Relaxed point defects in Ba2BiGa11O20 (Cm)

Each is one defect in a periodic cell, named by the atoms that it adds and removes. Nearby atoms may have rearranged, and its site needn't be the most stable one. Unless it was free, the lattice is the bulk crystal's, which may come from another functional.

One O vacancy (Ba4Bi2Ga22O39, charge +2), loosely relaxed in r2SCAN:
67
Lattice="6.2566 5.8666 4.8875 -6.2566 5.8666 -4.8875 -3.1632 0 9.733" pbc="T T T"
O -4.453 5.867 -1.379
Ga -0.971 4.241 -0.46
Ga -0.97 7.495 -0.459
Ba -7.849 5.868 0.076
Ba -3.769 5.871 1.204
O -1.43 4.126 1.304
O -1.428 7.611 1.305
Ga -1.909 2.489 1.992
Ga -1.909 9.248 1.992
Ga 1.135 1.615 2.946
Ga -6.639 4.305 2.876
Ga -6.641 7.43 2.876
Ga 1.134 10.12 2.945
O -0.69 1.566 2.979
Bi -0.051 5.87 3.008
O -0.691 10.179 2.971
O -3.183 2.936 3.322
O -3.184 8.803 3.322
O -5.931 5.868 3.507
Ga 3.25 4.283 3.585
O -2.607 5.87 3.6
Ga 3.25 7.452 3.585
O 1.911 2.932 4.039
O 1.908 8.802 4.037
O 1.872 5.87 4.132
Ga -2.472 4.245 4.454
O -0.597 4.312 4.474
O -0.597 7.429 4.473
Ga -2.473 7.493 4.455
Ba 6.205 5.866 4.849
Ga 0.721 3.374 5.391
Ga 0.723 8.363 5.392
O 3.731 4.502 5.541
O 3.734 7.234 5.541
Ga 2.41 5.868 5.927
O 0.283 1.742 6.059
O 0.289 9.995 6.06
O -3.086 4.193 6.164
Ba -5.501 5.866 6.168
O -3.09 7.542 6.164
Ga -3.482 2.5 6.826
O 1.303 4.51 6.765
O 1.307 7.228 6.765
Ga -3.482 9.236 6.826
O -2.188 1.52 7.638
O -2.185 10.216 7.633
Bi -1.495 5.867 7.799
O -4.749 2.907 8.137
O -4.744 8.834 8.142
Ga 1.533 4.072 8.607
O -4.583 5.869 8.599
Ga 1.536 7.665 8.608
O 0.197 2.857 8.953
O 0.449 5.868 8.954
O 0.2 8.881 8.956
O -2.259 4.323 9.128
O -2.257 7.413 9.126
Ga -1.095 3.344 10.215
Ga -1.093 8.389 10.215
O 2.17 4.49 10.34
O 2.171 7.246 10.34
O -1.518 1.728 10.905
Ga 0.807 5.867 10.944
O -1.516 10.005 10.905
O -0.478 4.472 11.471
O -0.48 7.26 11.471
O 1.183 5.868 12.832

One O vacancy (Ba4Bi2Ga22O39, charge +1, atomic moments summing to 0.6 μB), relaxed in r2SCAN:
67
Lattice="6.2566 5.8666 4.8875 -6.2566 5.8666 -4.8875 -3.1632 0 9.733" pbc="T T T"
O -4.409 5.868 -1.457
O -1.502 5.868 -1.038
Ga -0.916 4.243 -0.452
Ga -0.917 7.493 -0.452
Ba -3.725 5.868 1.125
O -5.961 4.176 1.159
O -1.354 4.104 1.318
O -1.356 7.631 1.317
Ga -1.889 2.477 1.999
Ga -1.889 9.259 1.998
Ga 1.152 1.622 2.917
Ga -6.609 4.292 2.882
Ga -6.609 7.444 2.882
Ga 1.153 10.114 2.917
O -0.663 1.553 2.974
Bi -0.018 5.869 3.027
O -0.663 10.184 2.97
O -3.193 2.94 3.288
O -3.192 8.8 3.289
Ga 3.23 4.294 3.639
O -5.961 5.867 3.552
O -2.635 5.87 3.569
Ga 3.231 7.443 3.64
O 1.906 2.911 4.047
O 1.907 8.825 4.047
O 1.863 5.869 4.209
Ga -2.512 4.247 4.427
O -0.637 4.276 4.427
Ga -2.511 7.492 4.428
O -0.637 7.463 4.428
Ga 0.673 3.343 5.367
Ga 0.675 8.394 5.368
O 3.692 4.48 5.561
O 3.694 7.255 5.562
O 0.294 1.695 6.047
O -3.128 4.194 6.136
Ga 2.397 5.868 6.085
O -3.131 7.543 6.136
Ba -5.491 5.868 6.193
O 1.118 4.501 6.739
O 1.12 7.236 6.739
Ga -3.486 2.506 6.835
Ga -3.487 9.231 6.835
O -2.164 1.548 7.637
O -2.164 10.189 7.635
Bi -1.379 5.869 7.732
O -4.731 2.898 8.172
O -4.73 8.84 8.174
Ga 1.592 4.159 8.571
Ga 1.594 7.577 8.571
O 0.259 2.88 8.948
O 0.259 8.854 8.947
O 0.394 5.868 9.01
O -2.212 4.342 9.08
O -2.213 7.395 9.081
Ba 4.625 5.867 9.83
Ga -1.045 3.371 10.19
Ga -1.045 8.365 10.191
O 2.142 4.49 10.38
O 2.143 7.246 10.38
O -1.513 1.756 10.874
O -1.51 9.98 10.875
Ga 0.796 5.868 10.986
O -0.502 4.474 11.509
O -0.5 7.262 11.51
O 1.17 5.868 12.871
Ba 3.056 5.867 14.573

One Ba vacancy (Ba3Bi2Ga22O40, charge -2), loosely relaxed in r2SCAN:
67
Lattice="6.2566 5.8666 4.8875 -6.2566 5.8666 -4.8875 -3.1632 0 9.733" pbc="T T T"
O -4.635 5.866 -1.354
O -1.688 5.868 -0.973
Ga -0.975 4.281 -0.48
Ga -0.974 7.455 -0.479
Ba -7.83 5.867 0.086
O 1.395 1.907 1.09
Ba -3.732 5.868 1.122
O 1.393 9.824 1.088
O -1.396 4.104 1.303
O -1.398 7.63 1.304
Ga -1.894 2.476 2.01
Ga -1.894 9.257 2.011
Ga 1.152 1.628 2.878
Ga -6.523 4.287 2.932
Ga -6.525 7.445 2.934
Ga 1.152 10.105 2.876
Bi 0.042 5.869 2.956
O -0.679 1.636 3.058
O -0.679 10.098 3.058
O -3.23 2.969 3.272
O -3.228 8.767 3.275
O -5.799 5.866 3.467
O -2.637 5.868 3.577
Ga 3.247 4.293 3.657
Ga 3.247 7.441 3.656
O 1.928 2.896 4.037
O 1.928 8.836 4.035
O 1.876 5.866 4.193
O -0.613 4.287 4.319
O -0.613 7.447 4.322
Ga -2.511 4.247 4.422
Ga -2.511 7.487 4.425
Ba -9.402 5.865 4.8
Ga 0.645 3.344 5.327
Ga 0.647 8.389 5.327
O 3.689 4.481 5.573
O 3.691 7.251 5.572
O 0.303 1.716 6.056
Ga 2.382 5.867 6.134
O 0.306 10.017 6.056
O -2.794 4.088 6.201
O -2.795 7.647 6.203
O 1.057 4.49 6.683
O 1.058 7.243 6.682
Ga -3.407 2.484 6.872
Ga -3.406 9.251 6.874
O -2.096 1.497 7.679
Bi -1.368 5.867 7.673
O -2.093 10.238 7.678
O 2.788 5.866 8.036
O -4.662 2.833 8.212
O -4.658 8.907 8.218
Ga 1.669 4.292 8.548
Ga 1.669 7.441 8.547
O 0.246 2.998 8.902
O 0.243 8.732 8.899
O -2.265 4.405 9.08
O 0.321 5.866 9.066
O -2.265 7.326 9.081
Ga -1.055 3.423 10.154
Ga -1.056 8.309 10.154
O 2.141 4.471 10.438
O 2.141 7.263 10.437
Ga 0.807 5.867 10.999
O -0.504 4.476 11.527
O -0.505 7.256 11.526
O 1.183 5.868 12.887

One Ga vacancy (Ba4Bi2Ga21O40, charge -3), loosely relaxed in r2SCAN:
67
Lattice="6.2566 5.8666 4.8875 -6.2566 5.8666 -4.8875 -3.1632 0 9.733" pbc="T T T"
Ga -5.026 4.257 -1.98
O -4.431 5.942 -1.553
O -1.696 5.613 -1.075
Ga -0.92 4.175 -0.44
Ba -3.304 6.239 0.845
O -5.942 4.185 1.213
O -5.877 7.552 1.182
O -1.264 4.045 1.376
O -1.114 7.51 1.72
Ga -1.729 9.202 2.017
Ga -1.91 2.458 2.054
Ga 1.086 1.687 2.876
Ga -6.59 4.241 2.941
Bi 0.086 5.964 2.878
Ga -6.537 7.453 2.895
O -0.583 10.21 3.03
O -0.702 1.608 3.121
O -3.225 2.94 3.291
O -3.127 8.856 3.287
Ga 3.25 4.213 3.609
O -2.961 5.908 3.582
O -6.231 5.857 3.726
Ga 3.252 7.371 3.698
O 1.793 2.965 4.029
O 1.946 8.832 4.073
O 1.936 5.881 4.241
Ga -2.625 4.312 4.393
O -0.75 4.364 4.424
O -0.605 7.408 4.443
Ga -2.475 7.496 4.362
Ba -9.351 5.858 4.688
Ba -1.641 11.685 5.042
Ga 0.533 3.371 5.337
Ga 0.674 8.412 5.379
O 3.777 4.378 5.552
O 3.748 7.199 5.614
O -3.274 4.192 6.097
O -2.997 7.574 6.106
Ga 2.444 5.802 6.15
Ba -5.388 6.219 6.322
O 1.114 4.445 6.687
O 1.092 7.234 6.698
Ga -3.504 2.512 6.82
Ga -3.559 9.154 6.933
O -2.086 1.573 7.483
O -2.173 10.136 7.633
Bi -1.451 5.982 7.776
O -5.055 8.703 7.85
O 2.811 5.867 8.047
O -4.606 2.663 8.304
Ga 1.662 7.432 8.541
Ga 1.699 4.286 8.551
O 0.31 8.786 8.95
O 0.33 2.893 8.965
O -2.226 4.282 9.003
O -2.195 7.413 9.037
O 0.322 5.828 9.051
Ga -1.019 3.448 10.145
Ga -1.073 8.309 10.157
O 2.114 4.462 10.436
O 2.1 7.228 10.423
O -1.633 1.862 10.829
O -1.495 9.949 10.864
Ga 0.778 5.851 10.994
O -0.674 4.589 11.499
O -0.511 7.282 11.564
O 1.187 5.796 12.872

One Ga vacancy (Ba4Bi2Ga21O40, charge -2, atomic moments summing to 0.8 μB), loosely relaxed in r2SCAN:
67
Lattice="6.2566 5.8666 4.8875 -6.2566 5.8666 -4.8875 -3.1632 0 9.733" pbc="T T T"
Ga -4.997 4.23 -2.007
O -4.299 5.885 -1.546
O -1.661 5.749 -0.974
Ga -0.893 4.161 -0.397
Ba -3.52 6.182 1.033
O -5.917 4.201 1.212
O -1.332 4.063 1.367
O -1.234 7.441 1.694
Ga -1.738 9.175 1.992
Ga -1.875 2.431 2.069
Ga 1.176 1.64 2.89
Ga -6.595 4.246 2.935
Bi 0.126 5.97 2.854
Ga -6.61 7.487 2.9
O -0.556 10.183 2.978
O -0.625 1.547 3.057
O -3.182 2.911 3.315
O -3.128 8.846 3.277
Ga 3.26 4.208 3.621
O -6.212 5.88 3.685
O -3.053 5.908 3.657
Ga 3.235 7.378 3.695
O 1.821 2.929 4.06
O 1.942 8.824 4.076
O 1.95 5.867 4.244
Ga -2.61 4.307 4.405
O -0.742 4.367 4.375
O -0.588 7.41 4.417
Ga -2.455 7.496 4.359
Ba -9.362 5.844 4.761
Ba -1.643 11.676 5.015
Ga 0.532 3.39 5.319
Ga 0.672 8.413 5.38
O 3.793 4.382 5.546
O 3.759 7.214 5.603
O 0.292 1.714 6.064
O -3.255 4.214 6.115
Ga 2.453 5.805 6.146
O -2.974 7.581 6.109
Ba -5.359 6.225 6.191
O 1.11 4.45 6.685
O 1.074 7.23 6.703
Ga -3.536 2.534 6.816
Ga -3.55 9.16 6.926
O -2.167 1.601 7.58
O -2.173 10.146 7.638
Bi -1.385 5.975 7.731
O -5.042 8.704 7.841
O 2.818 5.87 8.037
O -4.722 2.827 8.234
Ga 1.705 4.285 8.547
Ga 1.674 7.432 8.541
O 0.304 8.779 8.933
O 0.324 2.9 8.965
O -2.242 4.319 9.036
O -2.203 7.365 9.014
O 0.334 5.825 9.054
Ga -1.076 8.285 10.131
Ga -1.009 3.453 10.156
O 2.115 4.465 10.434
O 2.088 7.238 10.429
O -1.569 1.841 10.836
O -1.462 9.936 10.838
Ga 0.78 5.852 11
O -0.67 4.586 11.517
O -0.55 7.265 11.561
O 1.198 5.832 12.874

One Bi vacancy (Ba4BiGa22O40, charge -3), loosely relaxed in r2SCAN:
67
Lattice="6.2566 5.8666 4.8875 -6.2566 5.8666 -4.8875 -3.1632 0 9.733" pbc="T T T"
O -4.463 5.867 -1.369
O -1.627 5.867 -0.932
Ga -0.947 4.246 -0.411
Ga -0.949 7.489 -0.409
Ba -3.733 5.861 1.168
O -1.515 4.131 1.345
O -1.53 7.607 1.343
Ga -1.921 2.454 2.014
Ga -1.925 9.284 2.014
O -0.589 1.579 2.895
Ga 1.225 1.625 2.889
Ga -6.591 4.238 2.91
Bi 0.165 5.869 2.948
Ga -6.589 7.496 2.908
Ga 1.222 10.11 2.888
O -0.592 10.157 2.895
O -3.162 2.883 3.332
O -3.161 8.861 3.337
O -5.992 5.866 3.533
Ga 3.251 4.282 3.629
O -2.867 5.87 3.634
Ga 3.251 7.455 3.63
O 1.9 2.919 4.057
O 1.899 8.819 4.06
O 1.901 5.87 4.208
O -0.624 4.306 4.312
O -0.625 7.431 4.312
Ga -2.511 4.252 4.404
Ga -2.513 7.488 4.404
Ga 0.631 3.374 5.346
Ga 0.629 8.362 5.347
O 3.794 4.505 5.513
O 3.795 7.235 5.513
O 0.262 1.725 6.041
O 0.253 10.01 6.041
O -3.16 4.159 6.077
O -3.164 7.576 6.076
Ba -5.299 5.863 6.166
Ga 2.459 5.87 6.151
O 1.236 4.44 6.653
O 1.238 7.301 6.655
Ga -3.449 2.549 6.897
Ga -3.454 9.187 6.892
O -2.14 1.476 7.594
O -2.145 10.246 7.609
O 2.878 5.87 8.027
O -4.824 2.957 8.117
O -4.822 8.78 8.12
Ga 1.605 4.371 8.572
Ga 1.607 7.368 8.574
O 0.325 2.917 8.94
O 0.327 8.821 8.945
O -2.379 3.918 9.105
O 0.439 5.869 9.102
O -2.374 7.78 9.12
Ba -3.143 0.003 9.68
Ba 4.593 5.871 9.888
Ga -1.029 3.393 10.149
Ga -1.03 8.342 10.15
O 2.129 4.456 10.481
O 2.129 7.283 10.481
O -1.303 1.696 10.902
O -1.31 10.039 10.9
Ga 0.799 5.87 10.962
O -0.633 4.501 11.549
O -0.629 7.237 11.553
O 1.176 5.867 12.86

One Bi vacancy (Ba4BiGa22O40, charge -2, atomic moments summing to 0.8 μB), loosely relaxed in r2SCAN:
67
Lattice="6.2566 5.8666 4.8875 -6.2566 5.8666 -4.8875 -3.1632 0 9.733" pbc="T T T"
O -4.437 5.866 -1.424
O -1.632 5.868 -0.912
Ga -0.878 4.265 -0.422
Ga -0.872 7.468 -0.425
Ba -3.686 5.868 1.117
O -1.427 4.126 1.345
O -1.421 7.61 1.343
Ga -1.891 2.47 1.999
Ga -1.891 9.265 1.997
O -0.622 1.551 2.927
Ga 1.191 1.625 2.889
Ga -6.598 4.254 2.904
Ga -6.595 7.482 2.903
Ga 1.188 10.108 2.889
O -0.625 10.183 2.931
Bi 0.037 5.87 3.017
O -3.151 2.919 3.302
O -3.156 8.815 3.297
O -6.015 5.868 3.567
O -2.715 5.869 3.577
Ga 3.242 4.282 3.651
Ga 3.241 7.452 3.651
O 1.89 2.915 4.045
O 1.888 8.819 4.046
O 1.877 5.869 4.205
Ga -2.527 4.258 4.424
O -0.648 4.271 4.372
Ga -2.531 7.48 4.423
O -0.652 7.464 4.376
Ga 0.637 3.347 5.356
Ga 0.634 8.389 5.357
O 3.757 4.503 5.543
O 3.758 7.232 5.543
O 0.289 1.693 6.048
O -3.27 7.582 6.048
O 0.284 10.043 6.049
O -3.263 4.154 6.05
Ga 2.418 5.869 6.141
Ba -5.375 5.863 6.22
O 1.208 4.433 6.667
O 1.214 7.31 6.669
Ga -3.487 2.535 6.874
Ga -3.489 9.202 6.873
O -2.149 1.507 7.575
O -2.152 10.225 7.585
O 2.764 5.868 8.081
O -4.78 2.931 8.172
O -4.777 8.806 8.175
Ga 1.65 4.239 8.535
Ga 1.651 7.5 8.538
O 0.323 2.899 8.943
O 0.327 8.844 8.95
O -2.285 4.093 9.083
O 0.462 5.871 9.059
O -2.277 7.624 9.082
Ba 4.6 5.87 9.89
Ga -1.039 3.39 10.149
Ga -1.039 8.343 10.147
O 2.117 4.48 10.435
O 2.115 7.258 10.437
O -1.383 1.719 10.885
O -1.39 10.012 10.884
Ga 0.803 5.869 11.017
O -0.531 4.478 11.528
O -0.534 7.256 11.53
O 1.181 5.868 12.893
Ba 3.104 5.87 14.558

One interstitial O atom (Ba4Bi2Ga22O41, charge -2), loosely relaxed in r2SCAN:
69
Lattice="6.2566 5.8666 4.8875 -6.2566 5.8666 -4.8875 -3.1632 0 9.733" pbc="T T T"
Ga -4.928 7.402 -1.948
O -4.459 5.767 -1.242
Ga -0.915 7.459 -0.468
Ga -0.862 4.187 -0.325
Ba -0.005 0.073 0.029
O -0.006 2.693 0.591
Ba -3.79 5.991 1.269
O -1.393 7.632 1.298
O -1.711 4.397 1.377
Ga -1.582 2.559 1.874
Ga -1.92 9.261 2.004
Bi 0.245 5.891 2.837
Ga -6.609 4.283 2.872
O -0.636 10.14 2.938
Ga 1.189 10.085 2.92
O -0.501 1.554 3.019
O -3.007 2.782 3.296
O -3.242 8.752 3.263
O -6.005 5.91 3.464
Ga 3.228 4.278 3.671
Ga 3.285 7.475 3.668
O -3.105 5.82 3.839
O 1.819 8.709 3.996
O 1.962 2.856 4.142
O -0.578 4.345 4.189
O 1.893 5.85 4.229
Ga -2.447 4.187 4.339
O -0.672 7.372 4.307
Ga -2.543 7.453 4.421
Ba -1.617 0.05 4.91
Ga 0.602 3.393 5.3
Ga 0.59 8.346 5.324
O 3.696 4.506 5.578
O 3.71 7.289 5.568
O 0.155 1.787 6.04
O 0.221 9.999 6.011
O -2.852 4.065 6.129
Ba -5.261 5.665 6.082
Ga 2.418 5.904 6.162
O -7.178 7.442 6.202
O -3.063 7.622 6.159
O 1.006 4.521 6.674
O 1.072 7.274 6.706
Ga -3.49 2.491 6.869
Ga -3.501 9.271 6.865
O -2.213 1.507 7.703
Bi -1.359 5.921 7.722
O -2.166 10.215 7.665
Ga -0.4 1.672 7.797
O -4.847 3.042 8.042
O 2.768 5.803 8.045
O -4.711 8.877 8.225
Ga 1.583 4.278 8.542
Ga 1.738 7.461 8.545
O -4.557 5.842 8.615
O 0.137 3.017 8.931
O 0.365 8.886 8.948
O -2.162 4.576 9.093
O 0.326 5.956 9.056
O -2.205 7.511 9.07
Ga -0.966 8.37 10.17
Ga -1.291 3.248 10.256
O 2.037 4.465 10.43
O 2.073 7.253 10.449
O -1.417 9.992 10.893
Ga 0.716 5.834 10.99
O -0.601 7.226 11.54
O -0.678 4.466 11.574
O 1.164 5.865 12.87

One interstitial O atom (Ba4Bi2Ga22O41, charge -1, atomic moments summing to 0.9 μB), loosely relaxed in r2SCAN:
69
Lattice="6.2566 5.8666 4.8875 -6.2566 5.8666 -4.8875 -3.1632 0 9.733" pbc="T T T"
Ga -5.016 7.422 -1.968
O -4.419 5.799 -1.327
Ga -0.902 7.474 -0.462
Ga -0.864 4.218 -0.412
Ba -0.013 0.016 0.034
O -0.011 2.857 0.841
Ba -3.818 5.991 1.214
O -1.707 4.282 1.294
O -1.398 7.613 1.299
Ga -1.707 2.471 1.962
Ga -1.904 9.254 1.999
Ga -6.596 4.273 2.884
Bi 0.25 5.905 2.882
O -0.619 10.12 2.944
Ga 1.204 10.086 2.908
O -0.578 1.475 3.036
O -3.061 2.823 3.301
O -3.218 8.765 3.266
O -6.002 5.902 3.482
Ga 3.236 4.272 3.672
Ga 3.282 7.462 3.67
O -3.057 5.835 3.771
O 1.854 8.736 4.012
O 1.922 2.865 4.095
O -0.595 4.32 4.187
O 1.898 5.853 4.229
O -0.652 7.372 4.315
Ga -2.464 4.214 4.356
Ga -2.526 7.457 4.41
Ba -1.626 11.715 4.943
Ga 0.595 3.382 5.303
Ga 0.61 8.354 5.328
O 3.686 4.485 5.572
O 3.713 7.258 5.567
O 0.14 1.775 6.044
O 0.257 10.004 6.027
O -2.919 4.1 6.127
Ba -5.314 5.74 6.076
O -7.393 7.469 6.081
Ga 2.404 5.885 6.164
O -3.051 7.609 6.151
O 1.013 4.508 6.674
O 1.068 7.265 6.706
Ga -3.47 2.491 6.863
Ga -3.482 9.26 6.862
O -2.155 10.236 7.644
Bi -1.332 5.942 7.692
O -2.211 1.607 7.832
Ga -0.388 1.662 7.812
O 2.773 5.816 8.046
O -4.807 3.004 8.079
O -4.711 8.866 8.211
Ga 1.622 4.277 8.545
Ga 1.719 7.451 8.55
O -4.553 5.862 8.605
O 0.197 3.008 8.938
O -2.163 4.529 9.046
O 0.367 8.869 8.955
O 0.323 5.944 9.066
O -2.197 7.498 9.061
Ga -1.199 3.34 10.216
Ga -0.962 8.357 10.173
O 2.064 4.47 10.433
O 2.103 7.244 10.456
O -1.412 9.985 10.877
Ga 0.751 5.842 11
O -0.587 7.224 11.548
O -0.621 4.476 11.568
O 1.176 5.867 12.883

One interstitial Ba atom (Ba5Bi2Ga22O40, charge +2), loosely relaxed in r2SCAN:
69
Lattice="6.2566 5.8666 4.8875 -6.2566 5.8666 -4.8875 -3.1632 0 9.733" pbc="T T T"
Ga -4.936 4.232 -1.984
Ga -4.902 7.414 -1.876
O -4.25 5.798 -1.229
Ga -0.877 7.355 -0.42
Ba 0.026 11.661 0.081
Ba -3.191 4.479 0.752
O -0.786 3.679 1.265
O -1.477 7.557 1.307
Ba -4.255 7.325 1.761
Ga -1.743 9.254 2.035
Ga -1.623 2.237 2.112
Bi 0.389 5.859 2.748
Ga -6.595 4.288 2.88
O -0.477 10.193 2.872
O -0.45 1.311 3.073
O -3.059 2.894 3.188
O -6.224 6.035 3.36
O -3.02 8.891 3.407
O -3.169 5.904 3.657
Ga 3.3 7.389 3.691
Ga 3.284 4.227 3.761
O 1.844 8.689 4.035
O -0.724 4.472 4.101
O 1.807 2.893 4.232
O 1.927 5.825 4.246
O -0.617 7.34 4.197
Ga -2.58 4.29 4.328
Ga -2.441 7.423 4.456
Ba -1.608 11.579 4.955
Ga 0.324 3.541 5.251
Ga 0.534 8.244 5.32
O 3.765 4.457 5.613
O 3.689 7.286 5.62
O -0.498 2.088 6.055
O -3.071 4.157 6.076
Ba -5.29 5.861 6.116
O -7.49 7.557 6.113
O 0.339 9.932 6.053
Ga 2.412 5.821 6.167
O -2.95 7.563 6.196
O 1.137 4.356 6.682
O 0.996 7.159 6.71
Ga -3.626 2.552 6.801
Ga -3.472 9.195 6.908
O -2.163 10.225 7.642
Bi -1.301 5.964 7.793
Ga -0.776 1.798 7.879
O 2.815 5.854 8.038
O -4.934 3.052 8.093
O -2.544 2.009 8.221
O -4.753 8.705 8.203
Ga 1.733 7.445 8.528
Ga 1.683 4.32 8.588
O -4.368 5.661 8.735
O 0.385 2.858 8.932
O 0.416 8.885 8.936
O 0.399 5.923 9.1
O -2.16 7.497 9.143
Ga -3.649 3.954 9.181
O -1.89 4.44 9.217
Ga -0.874 8.378 10.199
Ga -0.812 3.339 10.309
O 2.185 7.203 10.436
O 2.021 4.405 10.491
O -1.255 10.02 10.902
Ga 0.829 5.843 11.061
O -0.525 7.204 11.557
O -0.578 4.482 11.7
O 1.238 5.844 12.941

One interstitial Ga atom (Ba4Bi2Ga23O40, charge +3), loosely relaxed in r2SCAN:
69
Lattice="6.2566 5.8666 4.8875 -6.2566 5.8666 -4.8875 -3.1632 0 9.733" pbc="T T T"
Ga -4.765 4.236 -2.083
O -4.94 5.856 -1.315
O -1.711 5.751 -1.215
Ga -0.962 4.247 -0.544
Ga -1.088 7.326 -0.537
Ba -0.15 0.122 0.095
Ba -3.805 5.677 1.147
O -1.351 4.1 1.23
O -1.705 7.39 1.178
O -5.844 7.56 1.17
O 0.137 9.462 1.618
Ga -1.775 9.117 1.763
Ga -2.002 2.523 1.943
O -0.746 1.564 2.807
Ga 1.071 1.681 2.862
Ga -6.35 7.416 2.921
Ga -6.547 4.238 3.044
Bi -0.098 5.779 3.022
O -3.332 3.064 3.176
O -2.804 9.113 3.355
O -5.719 5.794 3.517
Ga 3.173 4.28 3.591
O -2.657 5.997 3.661
Ga 3.095 7.371 3.677
O 1.771 3.01 3.955
O 1.796 5.875 4.204
O -0.517 7.606 4.162
O 1.985 8.938 4.171
Ga -2.673 4.314 4.4
Ga -2.35 7.664 4.422
O -0.796 4.272 4.546
Ba -1.51 0.091 4.898
Ga 0.635 3.367 5.384
Ga 0.636 8.41 5.371
O 3.681 4.464 5.522
O 3.563 7.256 5.554
O -3.559 4.083 6.019
Ba -5.27 6.521 6.038
Ga -5.359 3.028 6.076
Ga 2.368 5.818 6.143
O -0.007 9.952 6.121
O -6.792 4.28 6.162
O -2.741 7.752 6.208
O 0.844 7.201 6.746
O 1.068 4.481 6.768
Ga -3.351 9.329 7.023
Ga -3.037 2.603 7.14
O -1.919 1.31 7.616
Bi -1.171 6.016 7.678
O 2.811 5.965 8.03
O -4.693 2.81 8.076
O -4.798 8.746 8.082
O -2.108 9.858 8.366
Ga 1.691 7.438 8.536
Ga 1.812 4.328 8.608
O -2.265 4.022 8.727
O 0.472 2.874 9.015
O 0.403 5.827 9.106
O 0.248 8.697 9.066
O -2.365 7.181 9.193
Ga -1.017 3.427 10.076
Ga -1.609 8.635 10.102
O 2.117 7.424 10.541
O 2.282 4.573 10.553
O -1.476 1.82 10.856
Ga 0.806 5.887 11.013
O -0.587 4.565 11.431
O -0.471 7.539 11.45
O 1.095 5.865 12.889

One interstitial Ga atom (Ba4Bi2Ga23O40, charge +1), loosely relaxed in r2SCAN:
69
Lattice="6.2566 5.8666 4.8875 -6.2566 5.8666 -4.8875 -3.1632 0 9.733" pbc="T T T"
Ga -5.045 4.262 -1.99
Ga -5.045 7.472 -1.99
O -4.63 5.866 -1.217
Ga -0.916 4.266 -0.468
Ga -0.916 7.468 -0.467
Ba -7.7 5.868 -0.214
O -1.508 4.168 1.266
Ba -3.81 5.868 1.282
O -1.51 7.565 1.266
Ga -1.943 2.512 1.949
Ga -1.944 9.222 1.95
O -0.588 1.499 2.592
O -0.588 10.235 2.591
Ga -6.575 4.28 2.89
Ga -6.576 7.454 2.89
Bi -0.323 5.867 3.035
O -3.242 2.925 3.241
O -3.243 8.809 3.241
O -5.923 5.867 3.479
Ga 3.177 4.31 3.659
Ga 3.177 7.424 3.659
O 1.842 2.954 4.002
O -3.125 5.867 3.958
O 1.841 8.78 4.002
O 1.755 5.868 4.146
O -0.797 3.931 4.272
O -0.798 7.804 4.273
Ga -2.608 4.177 4.486
Ga -2.608 7.557 4.486
Ba 6.176 5.866 5.03
Ga 0.565 3.315 5.317
Ga 0.565 8.419 5.317
O 3.509 4.445 5.568
O 3.512 7.288 5.567
O 0.231 1.674 6.032
Ba -5.264 5.867 6.043
O 0.232 10.06 6.033
O -7.482 4.221 6.052
Ga 2.276 5.867 6.071
O -7.484 7.513 6.051
O -2.962 4.126 6.282
O -2.965 7.607 6.282
O 0.8 4.534 6.697
O 0.802 7.201 6.698
Ga -3.4 2.465 6.961
Ga -3.4 9.268 6.961
Bi -1.074 5.866 7.458
O -2.124 1.687 8
O 2.714 5.866 7.955
O -2.122 10.043 8.002
O -4.736 2.871 8.212
O -4.734 8.866 8.215
Ga 1.692 4.293 8.548
Ga 1.692 7.442 8.548
O -4.61 5.868 8.597
O 0.405 2.894 8.92
O 0.407 8.84 8.92
O 0.366 5.867 9.107
O -2.146 4.442 9.297
O -2.146 7.292 9.298
Ga -0.932 3.228 10.128
Ga -0.932 8.506 10.127
O 2.3 4.479 10.445
O 2.3 7.254 10.445
Ga -1.777 5.868 10.787
Ga 1.095 5.867 11.03
O -0.411 4.497 11.399
O -0.411 7.236 11.399
O 1.164 5.867 12.929

One interstitial Ga atom (Ba4Bi2Ga23O40, charge +2, atomic moments summing to 0.7 μB), loosely relaxed in r2SCAN:
69
Lattice="6.2566 5.8666 4.8875 -6.2566 5.8666 -4.8875 -3.1632 0 9.733" pbc="T T T"
Ga -4.772 4.234 -2.088
O -4.95 5.848 -1.306
O -1.731 5.738 -1.208
Ga -0.955 4.221 -0.573
Ga -1.113 7.315 -0.531
Ba -0.135 0.137 0.09
O -1.345 4.097 1.21
Ba -3.807 5.657 1.165
O -1.75 7.399 1.174
O -5.835 7.54 1.191
O 0.123 9.444 1.631
Ga -1.787 9.122 1.767
Ga -1.991 2.535 1.95
O -0.748 1.577 2.84
Ga 1.069 1.684 2.893
Ga -6.391 7.39 2.932
Ga -6.555 4.225 3.043
Bi -0.077 5.791 3.001
O -3.332 3.077 3.158
O -2.808 9.106 3.361
O -5.707 5.772 3.506
Ga 3.169 4.291 3.609
O -2.632 5.993 3.641
Ga 3.145 7.386 3.672
O 1.767 3.012 3.987
O 1.816 5.892 4.194
O -0.513 7.611 4.161
O 2.005 8.945 4.168
Ga -2.678 4.311 4.424
Ga -2.35 7.648 4.419
O -0.782 4.294 4.493
Ba -1.538 0.113 4.92
Ga 0.583 3.356 5.4
Ga 0.648 8.408 5.363
O 3.686 4.477 5.528
O 3.604 7.261 5.547
O -3.762 4.223 5.925
Ba -5.286 6.518 6.034
Ga -5.331 3.036 6.078
O -6.819 4.267 6.15
Ga 2.366 5.836 6.138
O -0.025 9.94 6.113
O -2.774 7.744 6.196
O 0.91 7.201 6.717
O 1.072 4.477 6.762
Ga -2.853 2.678 7.006
Ga -3.363 9.318 7.023
O -1.955 1.235 7.734
Bi -1.21 5.96 7.722
O -4.604 2.795 8.025
O 2.815 5.953 8.028
O -4.809 8.74 8.088
O -2.121 9.84 8.363
Ga 1.692 7.442 8.522
Ga 1.803 4.319 8.599
O -2.23 4.127 8.819
O 0.464 2.859 9.021
O 0.216 8.67 9.048
O 0.4 5.794 9.107
O -2.395 7.168 9.229
Ga -1.002 3.433 10.107
Ga -1.604 8.627 10.1
O 2.107 7.417 10.479
O 2.285 4.564 10.55
O -1.486 1.836 10.888
Ga 0.829 5.897 11.015
O -0.564 4.568 11.457
O -0.45 7.542 11.456
O 1.117 5.86 12.892
